Relaxed structures: F-43m InAs(110) on Imma MgB7(011)

3 cells of InAs(110) on 2 of MgB7(011), with [001] along [100]; the film is strained by +2.1% and −2.2% in the plane and +0.5% along its normal. The learned potential PET-MAD placed the film on the substrate, for up to three pairs of terminations. DFT then relaxed up to 6 Å on each side of the interface, with the rest of the substrate held and the rest of the film rigid, and the same atoms of each slab alone.

The interface (33 As, 168 B, 33 In and 24 Mg atoms), relaxed in r2SCAN+rVV10:
258
Lattice="5.9545 0 0 0 13.1902 0 0 0 56" pbc="T T F"
B 1.6 0.401 7.3
B 4.358 0.41 7.301
B 2.128 2.179 7.255
B 3.829 2.177 7.25
B 1.381 7.005 7.301
B 4.578 6.996 7.3
B 0.851 8.772 7.25
B 5.105 8.774 7.255
Mg 3 4.418 7.399
Mg 0.023 11.013 7.399
B 5.952 5.987 7.541
B 2.975 12.582 7.541
B 0.001 0.289 7.831
B 2.978 6.884 7.831
B 2.978 1.001 8.176
B 0.91 2.99 8.226
B 5.045 2.989 8.227
B 0.001 7.596 8.176
B 2.068 9.584 8.227
B 3.888 9.585 8.226
B 0.002 4.529 8.466
B 2.979 11.124 8.466
B 5.954 1.719 9.049
B 2.977 8.314 9.049
B 1.452 4.094 9.506
B 4.506 4.096 9.509
B 1.529 10.691 9.509
B 4.429 10.69 9.506
B 2.978 4.867 9.642
Mg 1.512 6.505 9.598
Mg 4.441 6.507 9.599
B 0.001 11.462 9.642
Mg 1.464 13.102 9.599
Mg 4.489 13.1 9.598
B 2.978 1.473 9.941
B 1.466 2.366 9.894
B 4.488 2.367 9.896
B 0.001 8.069 9.941
B 1.511 8.962 9.896
B 4.444 8.961 9.894
B 0.001 4.807 10.314
B 2.978 11.402 10.314
B 0.001 1.979 10.889
B 2.978 8.574 10.889
B 0.92 3.521 11.16
B 5.037 3.521 11.162
B 2.977 5.556 11.243
B 0 6.387 11.202
B 2.059 10.116 11.162
B 3.897 10.116 11.16
B 0 12.151 11.243
B 2.977 12.982 11.202
B 0 0.638 11.976
B 2.977 7.233 11.976
B 1.506 6.164 12.098
B 4.448 6.164 12.098
B 1.471 12.759 12.098
B 4.484 12.759 12.098
Mg 2.977 1.877 12.152
B 2.05 4.406 12.248
B 3.904 4.406 12.248
Mg 0 8.472 12.152
B 0.927 11.001 12.248
B 5.027 11.001 12.248
B 0.927 0.485 13.518
B 5.027 0.485 13.518
B 2.05 7.08 13.518
B 3.904 7.08 13.518
Mg 0 3.014 13.615
Mg 2.977 9.609 13.615
B 1.506 5.321 13.668
B 4.448 5.321 13.668
B 1.471 11.916 13.668
B 4.484 11.916 13.668
B 2.977 4.253 13.79
B 0 10.848 13.79
B 0 5.15 14.526
B 2.977 5.938 14.538
B 2.977 11.745 14.526
B 0 12.534 14.538
B 2.05 1.345 14.626
B 3.904 1.345 14.626
B 0.927 7.94 14.626
B 5.027 7.94 14.626
B 2.977 2.877 14.859
B 0 9.472 14.859
B 2.977 0.075 15.48
B 0 6.67 15.48
B 1.506 2.495 15.864
B 4.448 2.495 15.864
B 0 3.369 15.91
B 1.471 9.09 15.864
B 4.483 9.09 15.864
B 2.977 9.964 15.91
Mg 1.489 4.928 16.078
Mg 4.466 4.928 16.078
Mg 1.489 11.523 16.078
Mg 4.466 11.523 16.078
B 2.977 6.487 16.247
B 0 13.082 16.247
B 1.506 0.765 16.293
B 4.448 0.765 16.293
B 1.471 7.36 16.293
B 4.483 7.36 16.293
B 2.977 3.185 16.677
B 0 9.78 16.677
B 2.977 0.383 17.298
B 0 6.978 17.298
B 2.05 1.915 17.531
B 3.904 1.915 17.531
B 0.927 8.51 17.531
B 5.027 8.51 17.531
B 0 3.917 17.619
B 2.977 4.706 17.631
B 2.977 10.512 17.619
B 0 11.301 17.631
B 0 5.603 18.367
B 2.977 12.198 18.367
Mg 0 0.247 18.542
B 1.471 4.534 18.488
B 4.483 4.534 18.488
Mg 2.977 6.842 18.542
B 1.506 11.129 18.488
B 4.448 11.129 18.488
B 0.927 2.775 18.639
B 5.027 2.775 18.639
B 2.05 9.371 18.639
B 3.904 9.371 18.639
B 0.927 5.45 19.909
B 5.027 5.45 19.909
B 2.05 12.045 19.909
B 3.904 12.045 19.909
Mg 2.977 1.383 20.005
Mg 0 7.979 20.005
B 1.471 3.691 20.059
B 4.484 3.691 20.059
B 1.506 10.286 20.059
B 4.448 10.286 20.059
B 0 2.623 20.18
B 2.977 9.218 20.18
B 2.977 3.538 20.932
B 0.003 4.302 20.925
B 0.003 10.109 20.927
B 2.98 10.889 20.912
B 2.049 6.324 21.024
B 3.902 6.326 21.014
B 0.927 12.922 20.984
B 5.026 12.927 20.99
B 0.004 1.262 21.234
B 2.978 7.858 21.254
B 0.002 11.641 21.831
B 2.979 5.052 21.883
B 1.466 0.87 22.239
B 4.494 0.873 22.259
B 1.514 7.471 22.278
B 4.443 7.477 22.262
B 0.007 8.339 22.331
B 2.973 1.723 22.37
Mg 1.506 3.336 22.548
Mg 4.473 3.303 22.51
Mg 1.498 9.914 22.52
Mg 4.474 9.924 22.524
B 0.002 4.897 22.594
B 2.981 11.497 22.555
B 1.461 12.331 22.631
B 4.5 12.339 22.636
B 1.513 5.742 22.698
B 4.433 5.744 22.669
B 0.018 1.539 23.054
B 2.978 8.149 23.089
B 5.95 11.924 23.64
B 2.976 5.339 23.729
B 0.943 0.259 23.873
B 5.077 0.262 23.889
B 2.072 6.878 23.943
B 3.889 6.89 23.911
B 5.94 3.003 24.099
B 0.013 8.87 24.104
B 2.935 2.286 24.175
B 2.984 9.647 24.16
B 5.905 10.528 24.666
Mg 2.998 11.977 24.718
Mg 5.655 5.329 24.807
B 3.911 1.085 24.891
B 1.488 2.815 24.927
B 2.995 3.953 24.853
B 1.442 9.54 24.945
B 4.528 9.483 24.906
B 2.069 0.971 25.036
B 4.398 2.839 24.957
B 0.937 7.692 24.991
B 5 7.712 24.975
As 1.562 4.28 26.506
In 5.542 2.144 26.841
In 0.13 10.98 26.896
As 1.415 0.206 26.964
As 1.654 8.68 26.961
In 5.279 7.59 27.168
In 2.782 4.335 28.866
As 4.459 11.16 29.021
In 2.952 0.187 29.095
As 4.439 2.341 29.214
As 4.248 6.585 29.258
In 3.021 8.95 29.263
As 1.485 4.503 31.2
In 5.88 11.151 31.244
As 1.446 0.108 31.259
In 0.011 2.33 31.323
In 5.939 6.655 31.278
As 1.364 8.928 31.279
In 2.932 0.109 33.422
As 4.404 2.308 33.422
In 2.932 4.506 33.422
As 4.404 6.704 33.422
In 2.932 8.902 33.422
As 4.404 11.101 33.422
As 1.427 0.109 35.586
In 5.909 2.307 35.586
As 1.427 4.506 35.586
In 5.909 6.704 35.586
As 1.427 8.903 35.586
In 5.909 11.101 35.586
As 4.404 2.308 37.75
As 4.404 6.704 37.75
As 4.404 11.101 37.75
In 2.932 0.109 37.75
In 2.932 4.506 37.75
In 2.932 8.902 37.75
As 1.427 0.109 39.914
In 5.909 2.307 39.914
As 1.427 4.506 39.914
In 5.909 6.704 39.914
As 1.427 8.903 39.914
In 5.909 11.101 39.914
In 2.932 0.109 42.078
As 4.404 2.308 42.078
In 2.932 4.506 42.078
As 4.404 6.704 42.078
In 2.932 8.902 42.078
As 4.404 11.101 42.078
In 5.928 2.313 44.208
In 5.928 6.709 44.208
In 5.928 11.106 44.208
As 1.457 0.114 44.261
As 1.457 4.511 44.261
As 1.457 8.908 44.261
As 4.394 2.318 46.372
As 4.394 6.715 46.372
As 4.394 11.111 46.372
In 2.923 0.12 46.483
In 2.923 4.516 46.483
In 2.923 8.913 46.483
In 0.391 2.318 48.093
In 0.391 6.715 48.093
In 0.391 11.112 48.093
As 1.647 0.12 48.811
As 1.647 4.516 48.811
As 1.647 8.913 48.811

The strained slab of F-43m InAs(110) alone (33 As and 33 In atoms), relaxed in r2SCAN+rVV10:
66
Lattice="5.9545 0 0 0 13.1902 0 0 0 35.84" pbc="T T F"
As 1.622 0.08 6.849
As 1.622 4.477 6.849
As 1.622 8.874 6.849
In 0.376 2.279 7.571
In 0.376 6.675 7.571
In 0.376 11.072 7.571
In 2.897 0.079 9.176
In 2.897 4.476 9.176
In 2.897 8.872 9.176
As 4.377 2.277 9.299
As 4.377 6.674 9.299
As 4.377 11.07 9.299
As 1.436 0.074 11.405
As 1.436 4.471 11.405
As 1.436 8.868 11.405
In 5.909 2.273 11.46
In 5.909 6.67 11.46
In 5.909 11.066 11.46
In 2.91 0.069 13.592
As 4.383 2.268 13.592
In 2.91 4.466 13.592
As 4.383 6.665 13.592
In 2.91 8.863 13.592
As 4.383 11.061 13.592
As 1.405 0.07 15.756
In 5.888 2.268 15.756
As 1.405 4.466 15.756
In 5.888 6.664 15.756
As 1.405 8.863 15.756
In 5.888 11.061 15.756
In 2.91 0.069 17.92
As 4.383 2.268 17.92
In 2.91 4.466 17.92
As 4.383 6.665 17.92
In 2.91 8.863 17.92
As 4.383 11.061 17.92
As 1.405 0.07 20.084
In 5.888 2.268 20.084
As 1.405 4.466 20.084
In 5.888 6.664 20.084
As 1.405 8.863 20.084
In 5.888 11.061 20.084
In 2.91 0.069 22.248
As 4.383 2.268 22.248
In 2.91 4.466 22.248
As 4.383 6.665 22.248
In 2.91 8.863 22.248
As 4.383 11.061 22.248
As 1.435 0.075 24.431
In 5.907 2.273 24.378
As 1.435 4.471 24.431
In 5.907 6.67 24.378
As 1.435 8.868 24.431
In 5.907 11.066 24.378
As 4.373 2.278 26.541
As 4.373 6.675 26.541
As 4.373 11.072 26.541
In 2.901 0.08 26.653
In 2.901 4.476 26.653
In 2.901 8.873 26.653
In 0.37 2.279 28.263
In 0.37 6.675 28.263
In 0.37 11.072 28.263
As 1.626 0.08 28.981
As 1.626 4.477 28.981
As 1.626 8.873 28.981
